Relaxed surfaces of SbIn3O6 (R-3)

Miller indices refer to the conventional cell with roughly a = 9.3 Å, c = 11.1 Å. A slab's termination, or an adsorbate's site, needn't be the most stable one. Unless it was free, the lattice is the bulk crystal's, which may come from another functional.

A (0001) slab (36 In, 72 O and 12 Sb atoms), relaxed in r2SCAN with the first 42 atoms held:
120
Lattice="9.291 0 0 0 16.0926 0 0 0 25.4559" pbc="T T F"
Sb 4.646 2.682 10.875
Sb 0 10.728 10.875
O 8.454 1.792 11.622
O 3.512 6.426 11.622
O 6.616 7.875 11.622
O 3.809 9.838 11.622
O 8.158 14.472 11.622
O 1.97 15.921 11.622
In 0.87 3.227 12.238
In 7.005 5.679 12.238
In 1.416 7.186 12.238
In 5.515 11.273 12.238
In 2.36 13.726 12.238
In 6.061 15.232 12.238
O 5.289 1.167 12.382
O 3.012 2.882 12.382
O 5.636 3.997 12.382
O 0.644 9.213 12.382
O 7.657 10.928 12.382
O 0.99 12.043 12.382
Sb 0 0 12.728
Sb 4.646 8.046 12.728
O 8.301 4.049 13.074
O 1.634 5.164 13.074
O 8.647 6.879 13.074
O 3.655 12.096 13.074
O 6.279 13.21 13.074
O 4.002 14.925 13.074
In 3.23 0.86 13.218
In 6.931 2.367 13.218
In 3.776 4.819 13.218
In 7.875 8.906 13.218
In 2.286 10.413 13.218
In 8.421 12.865 13.218
O 7.321 0.171 13.833
O 1.133 1.62 13.833
O 5.482 6.254 13.833
O 2.675 8.218 13.833
O 5.779 9.667 13.833
O 0.837 14.301 13.833
Sb 0 5.364 14.581
Sb 4.646 13.41 14.581
Sb 9.138 0.088 7.333
In 4.899 0.633 7.392
In 1.695 12.13 7.387
O 8.137 4.127 8.127
O 1.684 5.094 8.142
O 3.904 14.89 8.107
O 0.534 1.735 8.157
O 8.666 7.046 8.163
O 3.767 11.938 8.191
O 6.382 13.164 8.155
O 7.628 0.223 8.583
In 2.186 3.12 8.66
O 5.386 6.516 8.728
In 0.825 8.477 8.735
O 5.617 9.509 8.742
O 0.578 14.953 8.69
O 3.207 1.355 8.809
In 6.194 4.671 8.791
O 2.879 8.126 8.803
O 1.593 10.417 8.812
In 6.813 11.166 8.831
Sb 9.271 5.412 9.103
Sb 4.65 13.405 9.152
O 4.004 4.216 9.381
In 3.339 6.251 9.44
In 6.81 7.874 9.435
In 3.668 10.068 9.352
In 8.276 2.214 9.529
O 8.249 9.449 9.46
In 7.775 14.259 9.535
In 2.421 15.621 9.523
O 6.327 2.819 9.706
O 8.378 12.215 9.735
O 0.651 3.708 10.163
O 7.614 5.615 10.239
O 1.011 6.7 10.232
O 5.728 14.723 10.234
O 5.335 11.866 10.283
O 3.005 13.68 10.27
O 3.563 1.37 15.222
O 6.286 2.412 15.186
O 3.956 4.227 15.173
O 8.28 9.393 15.224
O 1.677 10.477 15.217
O 8.64 12.385 15.292
O 0.913 3.877 15.72
O 2.964 13.274 15.75
In 6.87 0.471 15.933
In 1.516 1.833 15.921
In 1.015 13.879 15.927
O 1.042 6.644 15.996
In 2.481 8.218 16.021
In 5.952 9.842 16.016
In 5.623 6.024 16.104
O 5.287 11.876 16.074
Sb 4.641 2.687 16.304
Sb 0.02 10.68 16.353
In 2.478 4.926 16.625
O 7.698 5.675 16.644
O 6.084 14.738 16.647
O 3.674 6.583 16.714
In 8.466 7.615 16.721
O 6.412 7.966 16.653
O 3.905 9.577 16.728
In 3.098 11.421 16.665
O 8.713 1.14 16.766
In 7.105 12.973 16.795
O 1.663 15.869 16.873
O 5.387 1.203 17.349
O 2.909 2.928 17.301
O 5.524 4.154 17.265
O 0.625 9.046 17.292
O 7.607 10.999 17.314
O 1.154 11.965 17.328
O 8.757 14.357 17.298
In 7.596 3.963 18.069
In 4.392 15.46 18.064
Sb 0.153 16.005 18.123

A (0001) slab (18 In, 36 O and 6 Sb atoms), relaxed in r2SCAN with the first 20 atoms held:
60
Lattice="9.291 0 0 4.6455 8.0463 0 0 0 24.7087" pbc="T T F"
O 10.128 3.572 10.875
O 7.321 5.536 10.875
O 10.424 6.985 10.875
In 8.421 2.137 11.491
In 12.521 6.224 11.491
In 6.931 7.731 11.491
O 3.655 1.367 11.635
O 6.279 2.482 11.635
O 4.002 4.197 11.635
Sb 9.291 5.364 11.981
O 7.657 0.2 12.327
O 0.99 1.315 12.327
O 5.289 6.531 12.327
In 5.515 0.545 12.471
In 2.36 2.997 12.471
In 6.061 4.504 12.471
O 8.158 3.744 13.086
O 11.261 5.193 13.086
O 8.454 7.156 13.086
Sb 0 0 13.833
O 7.565 0.209 7.448
O 1.044 1.391 7.448
O 5.328 6.447 7.448
In 3.056 0.826 7.999
In 7.048 2.234 7.999
O 8.28 3.891 7.987
In 3.833 4.987 7.999
O 11.073 5.225 7.987
O 8.52 6.977 7.987
Sb 0 0 8.414
O 5.274 1.183 8.589
O 3.033 2.888 8.589
O 5.63 3.976 8.589
In 10.196 3.364 8.657
In 7.106 5.58 8.657
In 10.571 7.148 8.657
O 8.54 1.542 9.498
O 12.976 6.625 9.498
O 6.356 7.925 9.498
Sb 4.646 2.682 10.14
O 5.634 0.462 14.547
O 2.228 2.936 14.547
O 6.074 4.648 14.547
In 7.845 3.576 15.231
In 11.563 5.006 15.231
In 8.465 7.51 15.231
Sb 4.646 2.682 15.296
O 8.754 1.647 15.447
O 12.779 6.757 15.447
O 6.341 7.688 15.447
In 7.011 0.425 16.167
In 1.508 1.762 16.167
In 5.418 5.859 16.167
O 3.619 1.319 16.393
O 6.339 2.474 16.393
O 3.979 4.253 16.393
O 10.007 3.972 16.496
O 7.727 5.441 16.496
O 10.139 6.68 16.496
Sb 9.291 5.364 17.687

A (10-11) slab (24 In, 48 O and 8 Sb atoms), relaxed in r2SCAN with the first 30 atoms held:
80
Lattice="6.5195 0 0 0.2019 13.0374 0 0 0 27.3758" pbc="T T F"
Sb 3.159 3.413 11.588
Sb 3.26 9.932 11.588
In 4.828 6.321 11.998
In 4.929 12.84 11.998
O 5.261 4.086 12.098
O 5.362 10.604 12.098
O 2.672 5.523 12.253
O 2.772 12.042 12.253
O 0.024 0.893 12.737
O 0.125 7.412 12.737
In 0.225 3.029 13.218
In 0.326 9.548 13.218
O 2.454 2.937 13.688
O 2.555 9.455 13.688
O 4.215 0.012 14.126
O 4.316 6.531 14.126
In 2.729 5.089 14.49
In 2.83 11.608 14.49
O 0.591 4.61 14.666
O 0.692 11.129 14.666
Sb 6.318 0.205 14.847
Sb 6.419 6.724 14.847
O 5.626 2.319 15.029
O 5.727 8.837 15.029
In 3.487 1.84 15.205
In 3.588 8.358 15.205
O 1.901 0.398 15.569
O 2.002 6.917 15.569
O 3.763 3.992 16.006
O 3.864 10.511 16.006
O 3.208 9.733 7.185
Sb 0.033 0.174 7.661
O 4.763 12.825 7.781
O 4.439 6.458 7.971
In 3.006 11.504 8.105
O 0.786 11.371 8.226
O 1.066 4.534 8.314
Sb 6.498 6.773 8.308
In 2.983 5.128 8.532
In 3.716 8.39 8.585
O 2.155 0.361 8.982
In 3.985 1.435 9.006
O 6.118 1.635 8.993
O 4.265 3.549 8.964
O 5.822 8.544 9.095
O 2.079 7.053 9.219
In 6.317 3.704 9.752
O 3.877 10.444 9.804
In 6.28 10.447 9.882
O 6.213 5.972 10.217
O 6.316 12.45 10.481
In 1.333 0.516 11.024
O 3.565 1.366 11.149
O 1.122 2.805 11.183
In 1.567 7.071 11.246
O 1.349 9.497 11.165
O 3.651 8.007 11.267
In 6.084 3.831 16.506
In 6.189 10.373 16.486
O 6.241 12.58 16.708
O 6.206 6 16.766
O 1.413 2.967 17.002
O 3.783 1.702 17.324
O 1.288 9.345 17.308
O 3.712 8.011 17.407
In 1.529 7.194 17.684
In 1.606 0.889 17.837
Sb 3.121 3.586 17.947
Sb 3.263 10.207 18.093
In 4.819 0.025 18.343
O 2.765 5.526 18.338
In 4.801 6.381 18.31
O 3.074 12.308 18.316
O 5.008 4.104 18.383
O 5.276 10.68 18.394
O 6.463 0.965 19.108
O 6.448 7.381 19.095
O 2.381 2.584 19.419
In 6.653 9.44 19.917
In 0.344 2.732 20.438

A (11-20) slab (18 In, 36 O and 6 Sb atoms), relaxed in r2SCAN with the first 22 atoms held:
60
Lattice="6.5195 0 0 -0.2019 9.1461 0 0 0 27.9403" pbc="T T F"
O 0.591 5.926 11.479
O 3.747 1.007 11.816
In 4.828 2.825 12.131
In 1.591 1.748 12.205
O 2.672 3.566 12.521
O 5.626 7.793 12.857
In 3.487 8.254 13.075
O 2.454 6.404 13.358
O 6.294 1.987 13.501
In 0.225 6.004 13.621
O 5.261 4.464 13.654
O 2.103 0.379 13.847
Sb 0 0 14.491
Sb 3.159 4.573 14.491
O 4.215 8.767 15.135
O 1.056 4.682 15.328
In 6.092 3.142 15.361
O 0.024 7.159 15.481
O 3.864 2.743 15.624
In 2.83 0.892 15.907
O 0.692 1.353 16.125
O 3.646 5.58 16.461
O 3.639 4.974 7.095
In 5.139 6.539 7.082
In 1.844 6.15 7.216
O 3.342 7.624 7.785
O 5.853 3.414 8.513
In 3.577 3.581 8.583
O 2.404 1.898 8.685
O 5.288 0.178 9.193
In 0.358 1.63 9.218
O 5.924 6.402 9.156
O 1.835 4.86 9.388
Sb 3.141 8.892 9.35
Sb -0.084 4.706 9.953
O 4.474 4.388 10.558
In 5.874 7.869 10.741
O 0.903 0.318 10.822
O 3.673 7.424 10.918
O 0.208 3.012 10.974
In 2.751 5.518 11.303
In 4.711 7.371 16.77
In 1.506 6.282 16.869
O 2.661 8.118 17.402
O 5.8 3.349 17.478
In 3.595 3.603 17.713
O 2.691 1.671 17.919
O 6.152 6.192 18.001
O 5.193 8.952 18.178
In 0.422 1.342 18.298
O 1.836 4.752 18.399
Sb 6.409 4.414 19.116
Sb 3.083 9.119 19.257
O 4.448 4.366 19.514
O 1.055 8.87 19.545
In 6.014 7.506 19.722
O 0.415 2.731 19.841
O 3.896 7.271 19.96
In 2.796 5.494 20.398
O 0.441 5.738 20.509

A (21-31) slab (24 In, 48 O and 8 Sb atoms), relaxed in r2SCAN with the first 31 atoms held:
80
Lattice="6.5195 0 0 -0.3028 14.4843 0 0 0 25.8859" pbc="T T F"
In 3.487 5.292 10.922
In 1.389 8.072 10.944
Sb 3.159 1.352 11.082
In 4.626 9.115 11.219
In 2.528 11.895 11.242
In 5.79 14.201 11.447
O 0.389 12.262 11.597
O 3.561 13.738 11.568
O 2.47 9.692 11.826
O 1.056 1.186 11.909
O 1.901 6.248 12.06
O 6.092 7.883 12.248
Sb 6.318 5.683 12.549
O 0.024 3.483 12.849
O 4.215 5.118 13.037
O 5.06 10.18 13.188
O 3.646 1.673 13.271
O 2.252 12.112 13.529
O 5.424 13.588 13.5
In 0.023 11.649 13.65
In 1.49 2.251 13.878
In 3.285 13.955 13.855
Sb 2.957 10.014 14.015
In 4.727 3.294 14.153
In 2.629 6.074 14.176
In 5.891 8.38 14.38
O 0.49 6.441 14.53
O 3.662 7.917 14.502
O 2.571 3.871 14.76
O 0.854 9.849 14.843
O 2.002 0.427 14.994
O 4.244 2.297 7.42
O 3.339 13.25 7.593
In 1.256 14.136 7.586
O 5.296 7.356 7.767
O 2.37 9.372 7.874
O 5.627 10.783 7.916
In 0.252 8.899 8.026
Sb 3.228 7.2 8.065
In 3.386 11.218 8.087
In 4.681 0.476 8.288
In 2.728 3.215 8.39
O 0.699 3.796 8.543
In 6.086 5.546 8.643
O 3.743 5.227 8.71
O 2.506 1.001 9.138
O 1.075 7.077 9.102
O 1.616 11.818 9.295
O 5.759 13.438 9.414
Sb 6.218 11.561 9.669
O 3.567 7.573 10.104
O -0.02 9.574 10.129
O 5.393 1.417 10.193
O 4.299 11.083 10.232
In 0.251 2.961 10.599
O 2.418 3.469 10.628
O 5.629 4.876 10.614
O 6.139 1.763 14.976
Sb 6.188 14.3 15.411
O 0.049 12.373 15.664
O 4.274 13.824 15.898
O 5.099 4.27 16.004
O 3.321 10.3 16.174
O 2.499 6.142 16.343
In 0.191 5.644 16.521
O 5.362 8.015 16.623
In 3.233 8.125 16.664
In 1.275 10.979 16.905
Sb 3.037 4.094 17.015
In 2.751 0.181 17.104
O 3.82 2.024 17.145
In 5.946 2.389 17.099
O 1.03 3.727 17.09
In 4.471 11.878 17.061
O 0.491 0.479 17.231
O 2.549 12.589 17.603
O 1.559 8.915 17.691
O 5.966 10.783 17.877
O 0.169 6.438 18.374
Sb 6.302 8.34 18.421
